Relaxed point defects in Ac4Ti3O12 (R-3)

Each is one defect in a periodic cell, named by the atoms that it adds and removes. Nearby atoms may have rearranged, and its site needn't be the most stable one. Unless it was free, the lattice is the bulk crystal's, which may come from another functional.

One O vacancy (Ac16O47Ti12), relaxed in r2SCAN:
75
Lattice="-5.6354 -3.2536 8.9704 0 6.5072 8.9704 0 0 -26.9111" pbc="T T T"
O -1.51 -0.646 -21.227
O -2.993 -0.005 -19.056
O -1.318 2.237 -19.055
O -0.187 4.833 -19.037
Ti -0.004 6.459 -17.984
Ti -2.808 1.608 -17.939
O -1.504 0.64 -16.833
O -4.113 -0.698 -14.703
O -0.221 1.622 -14.661
O -1.287 4.218 -14.652
Ac -2.796 1.588 -14.382
Ac -0.024 3.245 -12.527
O -5.395 -1.68 -12.252
O -1.535 0.602 -12.252
O -4.331 0.984 -12.27
O -2.62 3.214 -12.215
Ti -5.632 -0.036 -11.432
Ti -2.815 4.875 -11.409
Ac -2.808 1.594 -10.162
O -4.11 -0.675 -10.083
O -0.195 1.622 -10.082
O -1.288 4.206 -10.08
O -4.154 3.935 -9.994
O -4.308 -2.286 -7.868
O -2.626 -0.033 -7.862
O -1.486 2.584 -7.874
Ac -5.623 -0.02 -7.775
O -4.323 2.293 -7.833
Ac -2.789 4.858 -7.778
Ti -2.806 1.613 -6.526
O -4.11 0.594 -5.678
O -1.264 1.005 -5.692
O -3.005 3.245 -5.678
O -1.296 5.487 -5.685
Ac -2.831 -1.622 -5.39
Ac -5.601 3.203 -5.427
Ac -0.011 3.243 -5.398
Ac -2.822 4.856 -3.567
O -4.334 -2.224 -3.273
O -4.338 2.207 -3.276
O -1.505 2.634 -3.259
O -2.521 -0.032 -3.241
Ti -2.811 1.613 -2.438
Ac -5.631 3.237 -1.193
O -4.129 0.61 -1.105
O -3.02 3.248 -1.113
O -1.324 5.507 -1.114
O -1.276 0.999 -1.021
Ti -5.625 -0.026 0.001
Ti -2.808 4.85 0.003
O -4.325 -1.007 1.096
O -1.468 -0.638 1.147
O -5.443 1.584 1.116
O -1.507 3.876 1.096
Ac -2.813 1.596 1.195
Ti -5.618 3.238 2.451
Ti -0.005 3.242 2.462
O -1.266 2.133 3.222
O -3.087 -0.022 3.288
O -4.078 2.635 3.283
O -0.263 4.913 3.267
Ac -2.797 1.589 5.377
O -4.353 -1.036 5.697
O -5.384 1.605 5.681
O -1.538 3.823 5.673
Ti -5.63 3.238 6.513
Ac -5.619 0.004 7.768
Ac -2.825 4.84 7.769
O -4.121 2.578 7.865
O -4.291 0.953 10.082
O -2.607 3.23 10.062
Ac -5.632 3.227 10.167
Ti -2.81 4.857 11.421
O -4.103 3.81 12.241
Ac -5.609 3.23 14.318
